Relaxed surfaces of Ag3PTe4 (Pmn21)

Miller indices refer to the conventional cell with roughly a = 8.8 Å, b = 7.7 Å, c = 7.3 Å. A slab's termination, or an adsorbate's site, needn't be the most stable one. Unless it was free, the lattice is the bulk crystal's, which may come from another functional.

A (110) slab with C added as an adsorbate (12 Ag, 1 C, 4 P and 16 Te atoms), relaxed in RPBE with the first 21 atoms held:
33
Lattice="7.4583 0 0 0 11.9075 0 0 0 24.9701" pbc="T T F"
Te 3.168 11.516 5.964
Te 6.868 8.192 6.448
Ag 0.63 10.674 6.676
Ag 4.32 9.176 6.886
Te 3.356 3.32 7.334
Te 6.583 0.922 7.753
Ag 0.669 3.213 7.775
P 4.008 0.979 7.899
Te 2.773 7.538 8.586
P 0.235 7.589 8.745
Te 6.846 5.227 9.149
Ag 4.034 5.137 9.435
Te 3.117 0.149 10.156
Ag 0.305 11.76 10.205
Te 6.717 9.15 10.49
Ag 3.821 9.267 10.624
Ag 0.092 4.375 11.846
Te 2.988 4.492 11.98
Te 6.846 1.586 12.315
Ag 4.034 1.882 12.265
Ag 0.305 8.504 13.035
Te 3.069 8.347 13.194
P 3.924 6.028 13.718
Te 6.477 6.085 13.869
C 4.734 1.633 14.621
P 6.383 0.894 14.708
Te 3.032 0.459 14.797
Ag 4.403 9.96 14.898
Te 7.06 10.38 15.185
Ag 0.515 4.477 15.612
Ag 4.853 3.455 15.931
Te 3.081 5.532 16.031
Te 7.193 2.092 16.751

A (110) slab (12 Ag, 4 P and 16 Te atoms), relaxed in RPBE with the first 21 atoms held:
32
Lattice="7.4583 0 0 0 11.9075 0 0 0 24.9701" pbc="T T F"
Te 3.168 11.516 5.964
Te 6.868 8.192 6.448
Ag 0.63 10.674 6.676
Ag 4.32 9.176 6.886
Te 3.356 3.32 7.334
Te 6.583 0.922 7.753
Ag 0.669 3.213 7.775
P 4.008 0.979 7.899
Te 2.773 7.538 8.586
P 0.235 7.589 8.745
Te 6.846 5.227 9.149
Ag 4.034 5.137 9.435
Te 3.117 0.149 10.156
Ag 0.305 11.76 10.205
Te 6.717 9.15 10.49
Ag 3.821 9.267 10.624
Ag 0.092 4.375 11.846
Te 2.988 4.492 11.98
Te 6.846 1.586 12.315
Ag 4.034 1.882 12.265
Ag 0.305 8.504 13.035
Te 3.187 8.477 13.288
P 3.987 6.047 13.71
Te 6.516 6.035 13.986
Te 2.808 0.592 14.445
Ag 4.681 10.511 14.486
P 6.353 0.489 14.59
Te 7.451 10.278 15.186
Ag 0.624 4.032 15.406
Ag 3.918 2.834 15.686
Te 2.973 5.428 15.94
Te 6.498 2.047 16.534

A (110) slab with H added as an adsorbate (12 Ag, 1 H, 4 P and 16 Te atoms), relaxed in RPBE with the first 21 atoms held:
33
Lattice="7.4583 0 0 0 11.9075 0 0 0 24.9701" pbc="T T F"
Te 3.168 11.516 5.964
Te 6.868 8.192 6.448
Ag 0.63 10.674 6.676
Ag 4.32 9.176 6.886
Te 3.356 3.32 7.334
Te 6.583 0.922 7.753
Ag 0.669 3.213 7.775
P 4.008 0.979 7.899
Te 2.773 7.538 8.586
P 0.235 7.589 8.745
Te 6.846 5.227 9.149
Ag 4.034 5.137 9.435
Te 3.117 0.149 10.156
Ag 0.305 11.76 10.205
Te 6.717 9.15 10.49
Ag 3.821 9.267 10.624
Ag 0.092 4.375 11.846
Te 2.988 4.492 11.98
Te 6.846 1.586 12.315
Ag 4.034 1.882 12.265
Ag 0.305 8.504 13.035
Te 3.076 8.431 13.22
P 3.901 6.035 13.748
Te 6.455 6.07 13.924
Ag 4.465 10.452 14.507
P 0.29 0.924 14.619
Te 2.869 0.849 14.664
Te 7.133 10.459 15.092
Ag 0.248 4.618 16.001
Te 2.915 5.496 15.993
Ag 4.043 2.901 16.203
Te 6.346 2.982 17.753
H 5.774 4.284 18.651

A (110) slab with H added as an adsorbate (12 Ag, 1 H, 4 P and 16 Te atoms), relaxed in RPBE with the first 21 atoms held:
33
Lattice="7.4583 0 0 0 11.9075 0 0 0 24.9701" pbc="T T F"
Te 3.168 11.516 5.964
Te 6.868 8.192 6.448
Ag 0.63 10.674 6.676
Ag 4.32 9.176 6.886
Te 3.356 3.32 7.334
Te 6.583 0.922 7.753
Ag 0.669 3.213 7.775
P 4.008 0.979 7.899
Te 2.773 7.538 8.586
P 0.235 7.589 8.745
Te 6.846 5.227 9.149
Ag 4.034 5.137 9.435
Te 3.117 0.149 10.156
Ag 0.305 11.76 10.205
Te 6.717 9.15 10.49
Ag 3.821 9.267 10.624
Ag 0.092 4.375 11.846
Te 2.988 4.492 11.98
Te 6.846 1.586 12.315
Ag 4.034 1.882 12.265
Ag 0.305 8.504 13.035
Te 3.101 8.311 13.18
P 3.908 5.978 13.815
Te 6.472 6.074 13.837
P 0.192 0.766 14.582
Ag 4.271 10.385 14.59
Te 2.782 0.821 14.714
Te 6.96 10.317 15.107
Ag 0.333 4.66 15.867
Ag 4.029 2.88 16.205
Te 6.703 2.111 16.483
Te 2.665 5.007 17.329
H 2.082 4.066 18.596

A (110) slab with H added as an adsorbate (12 Ag, 1 H, 4 P and 16 Te atoms, net moment 0.3 μB), relaxed in RPBE with the first 21 atoms held:
33
Lattice="7.4583 0 0 0 11.9075 0 0 0 24.9701" pbc="T T F"
Te 3.168 11.516 5.964
Te 6.868 8.192 6.448
Ag 0.63 10.674 6.676
Ag 4.32 9.176 6.886
Te 3.356 3.32 7.334
Te 6.583 0.922 7.753
Ag 0.669 3.213 7.775
P 4.008 0.979 7.899
Te 2.773 7.538 8.586
P 0.235 7.589 8.745
Te 6.846 5.227 9.149
Ag 4.034 5.137 9.435
Te 3.117 0.149 10.156
Ag 0.305 11.76 10.205
Te 6.717 9.15 10.49
Ag 3.821 9.267 10.624
Ag 0.092 4.375 11.846
Te 2.988 4.492 11.98
Te 6.846 1.586 12.315
Ag 4.034 1.882 12.265
Ag 0.305 8.504 13.035
Te 3.114 8.394 13.208
P 3.991 6.052 13.692
Te 6.524 6.074 13.916
P 7.391 0.747 14.624
H 1.458 0.856 14.651
Ag 4.485 10.227 14.662
Te 3.456 0.797 14.79
Te 7.152 10.252 15.205
Ag 0.679 4.394 15.614
Ag 4.242 3.119 15.957
Te 3.126 5.607 16.033
Te 6.813 2.161 16.577

A (110) slab with H added as an adsorbate (12 Ag, 1 H, 4 P and 16 Te atoms), relaxed in RPBE with the first 21 atoms held:
33
Lattice="7.4583 0 0 0 11.9075 0 0 0 24.9701" pbc="T T F"
Te 3.168 11.516 5.964
Te 6.868 8.192 6.448
Ag 0.63 10.674 6.676
Ag 4.32 9.176 6.886
Te 3.356 3.32 7.334
Te 6.583 0.922 7.753
Ag 0.669 3.213 7.775
P 4.008 0.979 7.899
Te 2.773 7.538 8.586
P 0.235 7.589 8.745
Te 6.846 5.227 9.149
Ag 4.034 5.137 9.435
Te 3.117 0.149 10.156
Ag 0.305 11.76 10.205
Te 6.717 9.15 10.49
Ag 3.821 9.267 10.624
Ag 0.092 4.375 11.846
Te 2.988 4.492 11.98
Te 6.846 1.586 12.315
Ag 4.034 1.882 12.265
Ag 0.305 8.504 13.035
Te 2.995 9.145 13.278
Ag 5.109 4.2 13.787
Ag 4.317 11.401 14.317
Ag 1.651 4.396 14.584
P 0.227 1.123 14.66
Te 6.35 6.628 14.709
Te 2.673 1.586 15.078
P 4.042 7.657 15.053
Te 6.87 10.779 15.254
Te 6.702 3.104 15.853
H 4.406 8.675 15.977
Te 2.379 6.424 16.341

A (110) slab with H added as an adsorbate (12 Ag, 1 H, 4 P and 16 Te atoms, net moment 1 μB), relaxed in RPBE with the first 21 atoms held:
33
Lattice="7.4583 0 0 0 11.9075 0 0 0 24.9701" pbc="T T F"
Te 3.168 11.516 5.964
Te 6.868 8.192 6.448
Ag 0.63 10.674 6.676
Ag 4.32 9.176 6.886
Te 3.356 3.32 7.334
Te 6.583 0.922 7.753
Ag 0.669 3.213 7.775
P 4.008 0.979 7.899
Te 2.773 7.538 8.586
P 0.235 7.589 8.745
Te 6.846 5.227 9.149
Ag 4.034 5.137 9.435
Te 3.117 0.149 10.156
Ag 0.305 11.76 10.205
Te 6.717 9.15 10.49
Ag 3.821 9.267 10.624
Ag 0.092 4.375 11.846
Te 2.988 4.492 11.98
Te 6.846 1.586 12.315
Ag 4.034 1.882 12.265
Ag 0.305 8.504 13.035
Te 3.075 8.486 13.202
P 3.94 6.133 13.665
Te 6.717 6.086 13.872
P 0.295 0.774 14.564
Ag 4.422 10.441 14.608
Te 2.882 0.847 14.764
Te 7.094 10.345 15.134
H 0.097 5.448 15.279
Ag 4.32 3.075 15.751
Ag 1.301 4.088 16.082
Te 3.467 5.693 16.145
Te 6.875 2.164 16.476
